Relaxed structures: CaPbHf2O6

One point defect at a time was put into CaPbHf2O6: O vacancy (site 1 of 3); Ca-on-Pb antisite. The perfect cell has 40 atoms. Its lattice was held, and the atoms relaxed.

A neutral O vacancy (site 1 of 3) in CaPbHf2O6 (Imm2), 40-atom cell, relaxed in HSE06:
{"group": "Fmm2", "cell": {"a": 11.582, "b": 16.129, "c": 11.487}, "sites": [["Ca", "4a", 0, 0, 0.4907], ["Ca", "4a", 0, 0, 0.9993], ["Ca", "8b", 0.25, 0.25, 0.2497], ["Hf", "8c", 0, 0.1211, 0.2596], ["Hf", "8c", 0, 0.1318, 0.7659], ["Hf", "16e", 0.2492, 0.1254, 0.5095], ["O", "4a", 0, 0, 0.2037], ["O", "8b", 0.25, 0.25, 0.4575], ["O", "8c", 0, 0.2487, 0.3011], ["O", "8d", 0.2495, 0, 0.0482], ["O", "16e", 0.1174, 0.1014, 0.8953], ["O", "16e", 0.1179, 0.102, 0.3942], ["O", "16e", 0.1293, 0.1539, 0.1411], ["O", "16e", 0.1311, 0.1471, 0.6466], ["Pb", "8c", 0, 0.2499, 0.5198], ["Pb", "8d", 0.2211, 0, 0.757]]}

A neutral O vacancy (site 1 of 3) in CaPbHf2O6 (Imm2), 40-atom cell, relaxed in PBEsol:
{"group": "Fmm2", "cell": {"a": 11.526, "b": 16.046, "c": 11.458}, "sites": [["Ca", "4a", 0, 0, 0.4918], ["Ca", "4a", 0, 0, 0.9983], ["Ca", "8b", 0.25, 0.25, 0.2496], ["Hf", "8c", 0, 0.1208, 0.259], ["Hf", "8c", 0, 0.1314, 0.7658], ["Hf", "16e", 0.2494, 0.1256, 0.5094], ["O", "4a", 0, 0, 0.2012], ["O", "8b", 0.25, 0.25, 0.4556], ["O", "8c", 0, 0.2487, 0.3018], ["O", "8d", 0.2485, 0, 0.0485], ["O", "16e", 0.117, 0.1008, 0.8958], ["O", "16e", 0.1175, 0.1012, 0.3944], ["O", "16e", 0.13, 0.1547, 0.1418], ["O", "16e", 0.1313, 0.1473, 0.6467], ["Pb", "8c", 0, 0.249, 0.5192], ["Pb", "8d", 0.223, 0, 0.758]]}

A neutral O vacancy (site 1 of 3) in CaPbHf2O6 (Imm2), 40-atom cell, relaxed in r2SCAN:
{"group": "Fmm2", "cell": {"a": 11.561, "b": 16.108, "c": 11.503}, "sites": [["Ca", "4a", 0, 0, 0.4913], ["Ca", "4a", 0, 0, 0.9996], ["Ca", "8b", 0.25, 0.25, 0.2501], ["Hf", "8c", 0, 0.121, 0.2594], ["Hf", "8c", 0, 0.1315, 0.7658], ["Hf", "16e", 0.2493, 0.1255, 0.5095], ["O", "4a", 0, 0, 0.2034], ["O", "8b", 0.25, 0.25, 0.4572], ["O", "8c", 0, 0.2488, 0.3011], ["O", "8d", 0.249, 0, 0.048], ["O", "16e", 0.1174, 0.1014, 0.8954], ["O", "16e", 0.1179, 0.1019, 0.3942], ["O", "16e", 0.1295, 0.1539, 0.1414], ["O", "16e", 0.131, 0.1472, 0.6464], ["Pb", "8c", 0, 0.2495, 0.5194], ["Pb", "8d", 0.2219, 0, 0.7573]]}

A neutral O vacancy (site 1 of 3) in CaPbHf2O6 (Imm2), 40-atom cell, relaxed in r2SCAN+rVV10:
{"group": "Fmm2", "cell": {"a": 11.519, "b": 16.057, "c": 11.483}, "sites": [["Ca", "4a", 0, 0, 0.4925], ["Ca", "4a", 0, 0, 0.9997], ["Ca", "8b", 0.25, 0.25, 0.2505], ["Hf", "8c", 0, 0.1211, 0.2594], ["Hf", "8c", 0, 0.1309, 0.7654], ["Hf", "16e", 0.2495, 0.1255, 0.5096], ["O", "4a", 0, 0, 0.2027], ["O", "8b", 0.25, 0.25, 0.4567], ["O", "8c", 0, 0.2489, 0.3013], ["O", "8d", 0.2481, 0, 0.0485], ["O", "16e", 0.1174, 0.1012, 0.8952], ["O", "16e", 0.118, 0.1014, 0.3941], ["O", "16e", 0.1296, 0.1541, 0.1415], ["O", "16e", 0.131, 0.1473, 0.6461], ["Pb", "8c", 0, 0.2493, 0.5189], ["Pb", "8d", 0.224, 0, 0.7581]]}

A neutral Ca-on-Pb antisite in CaPbHf2O6 (Imm2), 40-atom cell, relaxed in HSE06:
{"group": "Fmm2", "cell": {"a": 11.582, "b": 16.129, "c": 11.487}, "sites": [["Ca", "4a", 0, 0, 0.5225], ["Ca", "8c", 0, 0.2494, 0.9995], ["Ca", "8d", 0.2451, 0, 0.7502], ["Hf", "8c", 0, 0.1236, 0.2631], ["Hf", "8c", 0, 0.1258, 0.7582], ["Hf", "16e", 0.249, 0.124, 0.5119], ["O", "4a", 0, 0, 0.315], ["O", "4a", 0, 0, 0.801], ["O", "8b", 0.25, 0.25, 0.0503], ["O", "8c", 0, 0.2495, 0.2072], ["O", "8d", 0.2483, 0, 0.4563], ["O", "16e", 0.1199, 0.1526, 0.3925], ["O", "16e", 0.1214, 0.1496, 0.8897], ["O", "16e", 0.1248, 0.0951, 0.6359], ["O", "16e", 0.1309, 0.0976, 0.1438], ["Pb", "4a", 0, 0, 0.0152], ["Pb", "8b", 0.25, 0.25, 0.2724]]}

A neutral Ca-on-Pb antisite in CaPbHf2O6 (Imm2), 40-atom cell, relaxed in PBEsol:
{"group": "Fmm2", "cell": {"a": 11.526, "b": 16.046, "c": 11.458}, "sites": [["Ca", "4a", 0, 0, 0.5228], ["Ca", "8c", 0, 0.2492, 0.999], ["Ca", "8d", 0.2444, 0, 0.7498], ["Hf", "8c", 0, 0.1234, 0.2632], ["Hf", "8c", 0, 0.126, 0.7578], ["Hf", "16e", 0.2491, 0.1239, 0.5117], ["O", "4a", 0, 0, 0.3164], ["O", "4a", 0, 0, 0.8016], ["O", "8b", 0.25, 0.25, 0.0516], ["O", "8c", 0, 0.2493, 0.2056], ["O", "8d", 0.2482, 0, 0.4547], ["O", "16e", 0.1194, 0.1533, 0.3932], ["O", "16e", 0.1209, 0.1499, 0.8901], ["O", "16e", 0.1247, 0.0941, 0.6358], ["O", "16e", 0.1317, 0.097, 0.1446], ["Pb", "4a", 0, 0, 0.0149], ["Pb", "8b", 0.25, 0.25, 0.2713]]}

A neutral Ca-on-Pb antisite in CaPbHf2O6 (Imm2), 40-atom cell, relaxed in r2SCAN:
{"group": "Fmm2", "cell": {"a": 11.561, "b": 16.108, "c": 11.503}, "sites": [["Ca", "4a", 0, 0, 0.5221], ["Ca", "8c", 0, 0.2493, 0.9997], ["Ca", "8d", 0.2449, 0, 0.7504], ["Hf", "8c", 0, 0.1236, 0.2632], ["Hf", "8c", 0, 0.1258, 0.7581], ["Hf", "16e", 0.2489, 0.124, 0.5118], ["O", "4a", 0, 0, 0.3151], ["O", "4a", 0, 0, 0.801], ["O", "8b", 0.25, 0.25, 0.0506], ["O", "8c", 0, 0.2495, 0.207], ["O", "8d", 0.2476, 0, 0.4561], ["O", "16e", 0.1197, 0.1527, 0.3928], ["O", "16e", 0.1213, 0.1495, 0.8897], ["O", "16e", 0.1247, 0.0949, 0.6359], ["O", "16e", 0.1312, 0.0975, 0.1439], ["Pb", "4a", 0, 0, 0.0152], ["Pb", "8b", 0.25, 0.25, 0.2716]]}

A neutral Ca-on-Pb antisite in CaPbHf2O6 (Imm2), 40-atom cell, relaxed in r2SCAN+rVV10:
{"group": "Fmm2", "cell": {"a": 11.519, "b": 16.057, "c": 11.483}, "sites": [["Ca", "4a", 0, 0, 0.5219], ["Ca", "8c", 0, 0.2491, 0.9999], ["Ca", "8d", 0.2448, 0, 0.7507], ["Hf", "8c", 0, 0.1236, 0.2632], ["Hf", "8c", 0, 0.1258, 0.7581], ["Hf", "16e", 0.2489, 0.1239, 0.5118], ["O", "4a", 0, 0, 0.3155], ["O", "4a", 0, 0, 0.8014], ["O", "8b", 0.25, 0.25, 0.051], ["O", "8c", 0, 0.2494, 0.2065], ["O", "8d", 0.2473, 0, 0.4556], ["O", "16e", 0.1196, 0.153, 0.3928], ["O", "16e", 0.1213, 0.1496, 0.8898], ["O", "16e", 0.1247, 0.0947, 0.6359], ["O", "16e", 0.1312, 0.0973, 0.144], ["Pb", "4a", 0, 0, 0.0152], ["Pb", "8b", 0.25, 0.25, 0.2713]]}
